Relaxed structures: Pnma Ni2Si(101) on Pmmm KAuO2(011)

2 cells of Ni2Si(101) on 3 of KAuO2(011), with [010] along [11-1]; the film is strained by +0.5% and −3.0% in the plane and +1.7% along its normal. The learned potential PET-MAD placed the film on the substrate, for up to three pairs of terminations. DFT then relaxed up to 6 Å on each side of the interface, with the rest of the substrate held and the rest of the film rigid, and the same atoms of each slab alone.

The interface (24 Au, 24 K, 48 Ni, 48 O and 24 Si atoms), relaxed in r2SCAN+rVV10:
168
Lattice="3.025 6.7893 0 -9.0749 0 0 0 0 50.4" pbc="T T F"
O -7.558 1.448 7.355
O -4.533 1.448 7.355
O -1.508 1.448 7.355
Au -6.045 2.677 7.817
Au -3.02 2.677 7.817
Au 0.005 2.677 7.817
K -6.041 6.139 7.914
K -3.016 6.139 7.914
K 0.009 6.139 7.914
O -4.535 3.921 8.314
O -1.51 3.921 8.314
O 1.515 3.921 8.314
O -4.535 6.396 10.252
O -1.51 6.396 10.252
O 1.514 6.396 10.252
K -6.047 4.159 10.834
K -3.022 4.159 10.834
K 0.003 4.159 10.834
Au -6.048 0.763 10.906
Au -3.023 0.763 10.906
Au 0.002 0.763 10.906
O -7.561 1.93 11.537
O -4.536 1.93 11.537
O -1.511 1.93 11.537
O -4.537 4.585 13.174
O -1.513 4.585 13.174
O 1.512 4.585 13.174
K -6.05 2.333 13.866
K -3.025 2.333 13.866
K 0 2.333 13.866
Au -6.05 5.727 13.866
Au -3.025 5.727 13.866
Au 0 5.727 13.866
O -7.562 0.08 14.559
O -4.537 0.08 14.559
O -1.512 0.08 14.559
O -7.562 2.761 16.184
O -4.537 2.761 16.184
O -1.512 2.761 16.184
K -6.05 0.508 16.876
K -3.025 0.508 16.876
K 0 0.508 16.876
Au -6.05 3.903 16.876
Au -3.025 3.903 16.876
Au 0 3.903 16.876
O -4.537 5.045 17.568
O -1.512 5.045 17.568
O 1.513 5.045 17.568
O -7.562 0.937 19.194
O -4.537 0.937 19.194
O -1.512 0.937 19.194
Au -6.05 2.079 19.886
Au -3.025 2.079 19.886
Au 0 2.079 19.886
K -6.05 5.473 19.886
K -3.025 5.473 19.886
K 0 5.473 19.886
O -7.562 3.22 20.578
O -4.537 3.22 20.578
O -1.512 3.22 20.578
O -4.537 5.902 22.203
O -1.512 5.902 22.203
O 1.513 5.902 22.203
Au -6.05 0.254 22.895
Au -3.025 0.254 22.895
Au 0 0.254 22.895
K -6.05 3.649 22.895
K -3.025 3.649 22.895
K 0 3.649 22.895
O -7.562 1.396 23.588
O -4.537 1.396 23.588
O -1.512 1.396 23.588
O 1.484 4.088 25.145
O -4.55 4.064 25.181
O -1.533 4.075 25.185
Au -6.073 5.232 25.782
Au -3.043 5.228 25.821
Au -0.023 5.241 25.805
K -6.053 1.841 25.917
K -0.001 1.932 26.028
K -3.027 1.93 26.143
O 1.492 6.382 26.449
O -4.559 6.363 26.477
O -1.537 6.361 26.53
O -7.301 2.154 28.326
O -1.483 2.163 28.307
K -6.076 6.589 28.564
O -4.472 2.189 28.78
K -3.093 6.581 28.798
K -0.076 6.607 28.768
Au -5.988 3.362 29.202
O 1.561 4.742 29.622
Au 0.084 2.515 29.772
Au -2.652 2.626 30.031
O -4.768 4.674 30.219
O -1.648 6.162 30.883
Si 1.513 4.722 31.278
Si 0.176 1.161 31.689
Ni -4.44 3.511 31.719
Ni -5.496 5.759 31.696
Ni -6.165 0.096 31.835
Ni -7.105 2.527 31.823
Ni -0.266 3.5 32.162
Ni 1.317 6.788 32.212
Si -0.898 5.812 32.279
Si -2.523 2.44 32.375
Si -5.349 1.767 33.078
Si -3.853 5.165 33.201
Ni -7.677 0.661 33.549
Ni -6.163 4.101 33.45
Ni -3.353 0.764 33.793
Ni -1.836 4.229 33.813
Ni -0.918 1.724 33.852
Ni 0.574 5.11 33.905
Si 1.044 2.891 34.037
Si 2.55 6.261 34.094
Ni -4.048 3.159 34.334
Ni -2.507 6.581 34.415
Ni -6.259 2.105 35.241
Ni -4.753 5.494 35.292
Si -2.29 2.359 35.562
Si -0.773 5.746 35.603
Ni -1.854 0.121 35.778
Ni -8.502 1.076 35.835
Ni -0.334 3.505 35.773
Ni -6.971 4.45 35.831
Ni -4.14 1.167 36.173
Ni -2.632 4.544 36.178
Si -6.465 0.168 36.481
Si -4.931 3.532 36.46
Si 1.247 2.803 37.253
Si 2.76 6.198 37.253
Ni -1.07 1.789 37.539
Ni 0.442 5.184 37.539
Ni -5.766 1.883 37.899
Ni -3.375 2.844 37.942
Ni -4.253 5.278 37.899
Ni -1.862 6.239 37.942
Si -2.935 0.601 38.117
Si -1.422 3.995 38.117
Ni -8.014 0.851 38.485
Ni -6.502 4.245 38.485
Ni 0.35 3.201 39.324
Ni 1.862 6.596 39.324
Si -6.234 0.047 39.718
Si -4.722 3.442 39.718
Ni -1.9 2.175 39.822
Ni -0.387 5.569 39.822
Ni -4.278 1.208 39.882
Ni -2.766 4.602 39.882
Ni -6.621 2.256 40.182
Ni -5.109 5.651 40.182
Si 0.138 1.26 40.634
Si 1.651 4.654 40.634
Si -2.546 0.426 41.221
Si -1.034 3.821 41.221
Ni -3.461 2.878 41.661
Ni -1.949 6.273 41.661
Ni -7.26 0.506 41.911
Ni -5.747 3.901 41.911
Ni 0.97 2.923 42.006
Ni 2.482 6.318 42.006
Si -5.405 1.712 42.174
Si -3.892 5.107 42.174
Ni -1.289 1.901 42.397
Ni 0.224 5.295 42.397
Ni -3.522 0.866 43.089
Ni -2.01 4.261 43.089

The strained slab of Pnma Ni2Si(101) alone (48 Ni and 24 Si atoms), relaxed in r2SCAN+rVV10:
72
Lattice="3.025 6.7893 0 -9.0749 0 0 0 0 25.6" pbc="T T F"
Si 0.148 1.267 7.04
Si 1.661 4.661 7.04
Ni -7.041 2.459 7.247
Ni -5.529 5.854 7.247
Ni -4.487 3.352 7.267
Ni -2.974 6.747 7.267
Ni -1.753 0.081 7.522
Ni -0.241 3.476 7.522
Si -2.475 2.441 7.702
Si -0.962 5.835 7.702
Si -5.319 1.688 8.535
Si -3.807 5.082 8.535
Ni -7.63 0.688 8.94
Ni -6.118 4.082 8.94
Ni -3.295 0.775 9.246
Ni -1.783 4.17 9.246
Ni -0.89 1.728 9.259
Ni 0.622 5.123 9.259
Si 1.063 2.891 9.453
Si 2.576 6.286 9.453
Ni -4.009 3.134 9.827
Ni -2.497 6.529 9.827
Ni -6.234 2.096 10.666
Ni -4.722 5.491 10.666
Si -2.242 2.338 10.98
Si -0.729 5.732 10.98
Ni -1.8 0.101 11.193
Ni -8.467 1.062 11.248
Ni -0.288 3.496 11.193
Ni -6.955 4.456 11.248
Ni -4.107 1.137 11.599
Ni -2.594 4.532 11.599
Si -6.429 0.148 11.89
Si -4.917 3.543 11.89
Si -7.792 2.795 12.669
Si -6.28 6.189 12.669
Ni -1.035 1.78 12.956
Ni 0.478 5.175 12.956
Ni -5.73 1.874 13.315
Ni -4.217 5.269 13.315
Ni -3.339 2.835 13.359
Ni -1.827 6.23 13.359
Si -2.9 0.592 13.534
Si -1.387 3.987 13.534
Ni -7.978 0.842 13.901
Ni -6.466 4.237 13.901
Ni 0.386 3.193 14.74
Ni 1.898 6.587 14.74
Si -6.199 0.038 15.135
Si -4.686 3.433 15.135
Ni -1.864 2.166 15.238
Ni -0.352 5.561 15.238
Ni -4.243 1.199 15.299
Ni -2.73 4.593 15.299
Ni -6.586 2.248 15.598
Ni -5.073 5.642 15.598
Si 0.174 1.251 16.05
Si 1.686 4.646 16.05
Si -2.51 0.417 16.637
Si -0.998 3.812 16.637
Ni -3.426 2.869 17.078
Ni -1.913 6.264 17.078
Ni -7.224 0.497 17.327
Ni -5.712 3.892 17.327
Ni 1.005 2.914 17.423
Ni 2.518 6.309 17.423
Si -5.369 1.704 17.59
Si -3.857 5.098 17.59
Ni -1.253 1.892 17.813
Ni 0.259 5.286 17.813
Ni -3.487 0.858 18.506
Ni -1.974 4.252 18.506

The interface (24 Au, 24 K, 48 Ni, 48 O and 24 Si atoms), relaxed in r2SCAN+rVV10:
168
Lattice="3.025 6.7893 0 -9.0749 0 0 0 0 50.4" pbc="T T F"
O -7.558 1.448 7.572
O -4.533 1.448 7.572
O -1.508 1.448 7.572
Au -6.045 2.677 8.034
Au -3.02 2.677 8.034
Au 0.005 2.677 8.034
K -6.041 6.139 8.131
K -3.016 6.139 8.131
K 0.009 6.139 8.131
O -4.535 3.921 8.531
O -1.51 3.921 8.531
O 1.515 3.921 8.531
O -4.535 6.396 10.468
O -1.51 6.396 10.468
O 1.514 6.396 10.468
Au -6.048 0.763 11.122
Au -3.023 0.763 11.122
Au 0.002 0.763 11.122
K -6.047 4.159 11.051
K -3.022 4.159 11.051
K 0.003 4.159 11.051
O -7.561 1.93 11.754
O -4.536 1.93 11.754
O -1.511 1.93 11.754
O -4.537 4.585 13.391
O -1.513 4.585 13.391
O 1.512 4.585 13.391
K -6.05 2.333 14.083
K -3.025 2.333 14.083
K 0 2.333 14.083
Au -6.05 5.727 14.083
Au -3.025 5.727 14.083
Au 0 5.727 14.083
O -7.562 0.08 14.775
O -4.537 0.08 14.775
O -1.512 0.08 14.775
O -7.562 2.761 16.401
O -4.537 2.761 16.401
O -1.512 2.761 16.401
K -6.05 0.508 17.093
K -3.025 0.508 17.093
K 0 0.508 17.093
Au -6.05 3.903 17.093
Au -3.025 3.903 17.093
Au 0 3.903 17.093
O -4.537 5.045 17.785
O -1.512 5.045 17.785
O 1.513 5.045 17.785
O -7.562 0.937 19.41
O -4.537 0.937 19.41
O -1.512 0.937 19.41
Au -6.05 2.079 20.102
Au -3.025 2.079 20.102
Au 0 2.079 20.102
K -6.05 5.473 20.102
K -3.025 5.473 20.102
K 0 5.473 20.102
O -7.562 3.22 20.795
O -4.537 3.22 20.795
O -1.512 3.22 20.795
O -4.537 5.902 22.42
O -1.512 5.902 22.42
O 1.513 5.902 22.42
Au -6.05 0.254 23.112
Au -3.025 0.254 23.112
Au 0 0.254 23.112
K -6.05 3.649 23.112
K -3.025 3.649 23.112
K 0 3.649 23.112
O -7.562 1.396 23.804
O -4.537 1.396 23.804
O -1.512 1.396 23.804
O -4.525 4.087 25.372
O -1.489 4.074 25.384
O 1.532 4.074 25.407
Au -6.035 5.231 26.048
Au -3.005 5.23 26.012
K -3.027 1.853 26.14
Au 0.023 5.217 26.063
K 0.003 1.838 26.16
K -6.052 1.954 26.286
O -4.516 6.36 26.72
O -1.489 6.363 26.709
O 1.528 6.353 26.761
O -7.69 2.221 28.503
O -1.544 2.218 28.55
O -4.5 2.28 28.566
K -2.949 6.552 28.779
K -3.033 0.034 29.056
K -6.041 6.554 29.053
Au -3.013 3.359 29.327
Au -0.016 3.392 29.277
O 1.278 4.762 29.969
Au -6.211 2.383 30.067
O -1.498 4.498 30.125
O -4.191 4.797 30.29
Si -3.412 5.212 31.72
Si -4.749 1.801 31.79
Ni 1.165 5.105 31.803
Ni -5.582 4.158 31.901
Ni -7.121 0.724 31.996
Ni -1.356 4.279 32.079
Ni -0.369 1.802 32.191
Ni -2.752 0.945 32.3
Si -7.507 2.93 32.27
Si -6.083 6.405 32.389
Ni -2.026 6.643 32.822
Ni -3.57 3.305 32.994
Si -0.114 5.801 33.599
Ni -4.319 5.646 33.741
Ni -5.842 2.273 33.764
Si -1.722 2.468 33.821
Ni 0.215 3.604 34
Ni -6.582 4.655 34.097
Ni -1.33 0.263 34.168
Ni -8.027 1.197 34.257
Ni -3.67 1.213 34.616
Ni -2.038 4.709 34.554
Si -5.955 0.287 34.872
Si -4.575 3.731 34.964
Si -7.4 2.982 35.627
Si -5.87 6.333 35.651
Ni 0.839 5.341 35.813
Ni -0.619 1.998 35.879
Ni -5.348 2.036 36.315
Ni -2.919 2.987 36.305
Ni -3.802 5.436 36.29
Ni -1.416 6.387 36.381
Si -2.457 0.742 36.526
Si -0.965 4.152 36.55
Ni -6.075 4.409 36.848
Ni -7.577 1.009 36.854
Ni 0.812 3.363 37.749
Ni 2.325 6.757 37.749
Si -5.793 0.211 38.072
Si -4.28 3.606 38.072
Ni -3.844 1.376 38.251
Ni -1.424 2.326 38.25
Ni -2.332 4.77 38.251
Ni 0.088 5.72 38.25
Ni -6.129 2.399 38.655
Ni -4.616 5.794 38.655
Si 0.627 1.406 38.951
Si 2.139 4.801 38.951
Si -2.22 0.643 39.661
Si -0.708 4.038 39.661
Ni -3.029 3.045 39.976
Ni -1.516 6.44 39.976
Ni -6.892 0.705 40.433
Ni 1.345 3.12 40.355
Ni -5.38 4.099 40.433
Ni 2.858 6.515 40.355
Si -4.945 1.868 40.714
Si -3.433 5.263 40.714
Ni -0.856 2.069 40.83
Ni 0.657 5.463 40.83
Ni -3.135 1.054 41.734
Ni -1.623 4.449 41.734
Ni -5.392 0.029 42.267
Si -8.23 1.302 42.306
Ni -6.344 2.494 42.323
Ni -3.88 3.424 42.267
Si -6.717 4.696 42.306
Ni -4.832 5.889 42.323
Ni -1.125 0.147 42.612
Ni 0.388 3.542 42.612
Si -1.814 2.497 42.881
Si -0.302 5.891 42.881

The strained slab of Pnma Ni2Si(101) alone (48 Ni and 24 Si atoms), relaxed in r2SCAN+rVV10:
72
Lattice="3.025 6.7893 0 -9.0749 0 0 0 0 25.6" pbc="T T F"
Si -4.852 1.826 7.218
Si -3.34 5.221 7.217
Ni -7.03 0.768 7.418
Ni -5.518 4.162 7.418
Si -7.476 3.001 7.624
Si -5.962 6.395 7.627
Ni -0.279 1.803 7.664
Ni 1.234 5.199 7.664
Ni -2.82 0.912 7.769
Ni -1.308 4.306 7.768
Ni -3.545 3.274 8.377
Ni -2.033 6.668 8.377
Ni -5.816 2.256 9.246
Si -1.684 2.435 9.241
Ni -4.302 5.65 9.246
Si -0.171 5.829 9.241
Ni -1.222 0.189 9.505
Ni 0.292 3.583 9.503
Ni -7.983 1.188 9.709
Ni -6.47 4.584 9.709
Ni -3.592 1.254 10.128
Ni -2.078 4.648 10.128
Si -5.953 0.28 10.415
Si -4.44 3.674 10.415
Si -7.375 2.952 11.141
Si -5.863 6.347 11.141
Ni -0.634 1.964 11.311
Ni 0.878 5.357 11.311
Ni -5.315 2.028 11.813
Ni -3.802 5.422 11.813
Ni -2.891 2.972 11.869
Ni -1.378 6.367 11.869
Si -2.43 0.73 12.058
Si -0.917 4.125 12.059
Ni -7.56 0.999 12.352
Ni -6.047 4.394 12.352
Ni 0.844 3.341 13.256
Ni 2.357 6.736 13.256
Si -5.761 0.189 13.579
Si -4.248 3.584 13.579
Ni -3.812 1.354 13.757
Ni -1.392 2.304 13.757
Ni -2.299 4.748 13.757
Ni 0.121 5.698 13.757
Ni -6.097 2.377 14.162
Ni -4.584 5.772 14.162
Si -8.416 1.385 14.457
Si -6.904 4.779 14.457
Si -2.188 0.621 15.167
Si -0.676 4.016 15.167
Ni -2.996 3.023 15.483
Ni -1.484 6.418 15.483
Ni -6.86 0.683 15.94
Ni 1.377 3.098 15.861
Ni -5.348 4.077 15.94
Ni 2.89 6.493 15.861
Si -4.913 1.846 16.22
Si -3.401 5.241 16.22
Ni -0.823 2.047 16.337
Ni 0.689 5.441 16.337
Ni -3.103 1.032 17.241
Ni -1.591 4.427 17.241
Ni -5.36 0.008 17.773
Si -8.198 1.28 17.812
Ni -6.312 2.472 17.83
Ni -3.848 3.402 17.773
Si -6.685 4.674 17.812
Ni -4.8 5.867 17.83
Ni -1.093 0.125 18.118
Ni 0.42 3.52 18.118
Si -1.782 2.475 18.388
Si -0.27 5.87 18.388

The interface (24 Au, 24 K, 48 Ni, 48 O and 24 Si atoms), relaxed in r2SCAN+rVV10:
168
Lattice="3.025 6.7893 0 -9.0749 0 0 0 0 48" pbc="T T F"
O -7.558 1.448 6.532
O -4.533 1.448 6.532
O -1.508 1.448 6.532
Au -6.045 2.677 6.994
Au -3.02 2.677 6.994
Au 0.005 2.677 6.994
K -6.041 6.139 7.091
K -3.016 6.139 7.091
K 0.009 6.139 7.091
O -4.535 3.921 7.491
O -1.51 3.921 7.491
O 1.515 3.921 7.491
O -4.535 6.396 9.429
O -1.51 6.396 9.429
O 1.514 6.396 9.429
K -6.047 4.159 10.011
K -3.022 4.159 10.011
K 0.003 4.159 10.011
Au -6.048 0.763 10.083
Au -3.023 0.763 10.083
Au 0.002 0.763 10.083
O -7.561 1.93 10.714
O -4.536 1.93 10.714
O -1.511 1.93 10.714
O -4.537 4.585 12.351
O -1.513 4.585 12.351
O 1.512 4.585 12.351
K -6.05 2.333 13.044
K -3.025 2.333 13.044
K 0 2.333 13.044
Au -6.05 5.727 13.044
Au -3.025 5.727 13.044
Au 0 5.727 13.044
O -7.562 0.08 13.736
O -4.537 0.08 13.736
O -1.512 0.08 13.736
O -7.562 2.761 15.361
O -4.537 2.761 15.361
O -1.512 2.761 15.361
K -6.05 0.508 16.053
K -3.025 0.508 16.053
K 0 0.508 16.053
Au -6.05 3.903 16.053
Au -3.025 3.903 16.053
Au 0 3.903 16.053
O -4.537 5.045 16.745
O -1.512 5.045 16.745
O 1.513 5.045 16.745
O -7.562 0.937 18.371
O -4.537 0.937 18.371
O -1.512 0.937 18.371
Au -6.05 2.079 19.063
Au -3.025 2.079 19.063
Au 0 2.079 19.063
K -6.05 5.473 19.063
K -3.025 5.473 19.063
K 0 5.473 19.063
O -7.562 3.22 19.755
O -4.537 3.22 19.755
O -1.512 3.22 19.755
O -4.537 5.902 21.38
O -1.512 5.902 21.38
O 1.513 5.902 21.38
Au -6.05 0.254 22.073
Au -3.025 0.254 22.073
Au 0 0.254 22.073
K -6.05 3.649 22.073
K -3.025 3.649 22.073
K 0 3.649 22.073
O -7.562 1.396 22.765
O -4.537 1.396 22.765
O -1.512 1.396 22.765
O -1.507 4.089 24.342
O -4.535 4.082 24.357
O 1.52 4.054 24.397
Au -6.043 5.22 25.028
Au -3.022 5.243 24.988
Au 0.006 5.225 25.013
K -6.044 1.825 25.089
K -0.011 1.847 25.101
K -3.027 1.977 25.225
O -4.535 6.378 25.676
O -1.506 6.378 25.66
O 1.521 6.358 25.704
O -4.627 2.128 27.48
O -7.63 2.123 27.585
O -1.482 2.333 27.565
K -2.99 0.114 27.773
K -3.027 6.54 27.935
K 2.972 6.781 27.968
Au -6.062 3.315 28.131
Au 0.023 3.389 28.252
O -4.712 4.681 28.671
O -1.127 4.935 28.913
O 1.594 4.481 28.992
Au -3.243 2.856 29.188
Ni -4.834 4.836 30.531
Si -0.901 5.089 30.545
Ni -6.463 1.574 30.692
Ni -7.229 3.936 30.846
Si -2.283 1.596 30.882
Ni -8.611 0.402 31.093
Ni -0.423 2.846 31.052
Ni 0.987 6.231 31.164
Ni -4.246 0.409 31.394
Si -4.759 2.774 31.409
Ni -2.592 3.896 31.459
Si -3.398 6.255 31.498
Si -6.317 5.455 32.332
Si -7.848 2.143 32.378
Ni -1.073 1.109 32.812
Ni 0.393 4.472 32.758
Ni -4.337 4.57 33.026
Ni -5.812 1.217 33.096
Ni -3.396 2.114 33.118
Ni -1.947 5.543 33.163
Si 0.032 6.679 33.325
Si -1.46 3.303 33.36
Ni -8.048 0.152 33.649
Ni -6.572 3.569 33.619
Ni 0.32 2.512 34.518
Ni 1.827 5.906 34.474
Si -4.794 2.774 34.779
Si -3.281 6.174 34.842
Ni -4.349 0.539 35.037
Ni -2.858 3.937 35.038
Ni -1.923 1.476 35.105
Ni -0.406 4.873 35.092
Ni -6.637 1.578 35.437
Ni -5.14 4.956 35.422
Si 0.12 0.56 35.712
Si 1.64 3.966 35.712
Si -1.278 3.226 36.513
Si 0.235 6.621 36.513
Ni -3.57 2.227 36.791
Ni -2.057 5.622 36.791
Ni 0.802 2.301 37.136
Ni 2.314 5.695 37.136
Ni -5.88 3.267 37.198
Ni -4.367 6.661 37.198
Si -5.446 1.033 37.382
Si -3.934 4.428 37.382
Ni -1.441 1.265 37.697
Ni 0.071 4.66 37.697
Ni -3.7 0.244 38.563
Ni -2.188 3.638 38.563
Si -8.751 0.471 38.97
Si -7.238 3.865 38.97
Ni -6.803 1.635 39.114
Ni -4.427 2.606 39.122
Ni -5.291 5.03 39.114
Ni -2.915 6 39.122
Ni -0.083 2.689 39.373
Ni 1.429 6.084 39.373
Si -2.357 1.676 39.807
Si -0.845 5.071 39.807
Si -5.358 0.984 40.794
Si -3.845 4.378 40.794
Ni -5.994 3.308 40.918
Ni -4.481 6.703 40.918
Ni -0.706 0.932 41.144
Ni 0.806 4.326 41.144
Ni -1.57 3.36 41.165
Ni -0.057 6.754 41.165
Si -7.917 2.134 41.335
Si -6.405 5.528 41.335
Ni -3.716 2.285 41.519
Ni -2.203 5.68 41.519

The strained slab of Pnma Ni2Si(101) alone (48 Ni and 24 Si atoms), relaxed in r2SCAN+rVV10:
72
Lattice="3.025 6.7893 0 -9.0749 0 0 0 0 24" pbc="T T F"
Ni -6.448 1.501 6.555
Ni -4.937 4.892 6.554
Si -2.256 1.651 6.72
Si -0.733 5.041 6.718
Ni -8.602 0.425 6.927
Ni -0.4 2.852 6.95
Ni -7.095 3.822 6.924
Ni 1.115 6.252 6.95
Ni -4.159 0.463 7.192
Ni -2.643 3.863 7.192
Si -4.822 2.805 7.25
Si -3.316 6.202 7.254
Si -7.8 2.103 8.274
Si -6.289 5.496 8.274
Ni -1.043 1.108 8.69
Ni 0.469 4.503 8.691
Ni -3.373 2.151 8.943
Ni -1.861 5.546 8.942
Ni -5.754 1.186 8.956
Ni -4.242 4.579 8.956
Si -1.428 3.316 9.165
Si 0.085 6.71 9.165
Ni -8.011 0.159 9.546
Ni -6.5 3.554 9.547
Ni 0.343 2.519 10.393
Ni 1.856 5.914 10.393
Si -4.722 2.758 10.668
Si -3.209 6.153 10.668
Ni -4.294 0.53 10.902
Ni -2.781 3.925 10.902
Ni -1.893 1.483 10.974
Ni -0.381 4.877 10.974
Ni -6.591 1.559 11.31
Ni -5.079 4.954 11.31
Si 0.159 0.566 11.599
Si 1.671 3.961 11.6
Si -1.233 3.22 12.395
Si 0.279 6.615 12.395
Ni -3.526 2.221 12.672
Ni -2.013 5.616 12.672
Ni 0.846 2.295 13.017
Ni 2.358 5.689 13.017
Ni -5.836 3.26 13.079
Ni -4.323 6.655 13.079
Si -5.402 1.027 13.263
Si -3.89 4.422 13.263
Ni -1.397 1.259 13.578
Ni 0.115 4.654 13.578
Ni -3.656 0.238 14.444
Ni -2.144 3.632 14.444
Si -8.707 0.465 14.851
Si -7.194 3.859 14.851
Ni -6.759 1.629 14.996
Ni -4.383 2.6 15.003
Ni -5.247 5.024 14.996
Ni -2.87 5.994 15.003
Ni -0.039 2.683 15.254
Ni 1.473 6.078 15.254
Si -2.313 1.67 15.688
Si -0.801 5.065 15.688
Si -5.314 0.978 16.675
Si -3.801 4.372 16.675
Ni -5.95 3.302 16.799
Ni -4.437 6.697 16.799
Ni -0.662 0.926 17.025
Ni -1.526 3.354 17.046
Ni 0.851 4.32 17.025
Ni -0.013 6.748 17.046
Si -7.873 2.127 17.216
Si -6.361 5.522 17.216
Ni -3.671 2.279 17.4
Ni -2.159 5.674 17.4
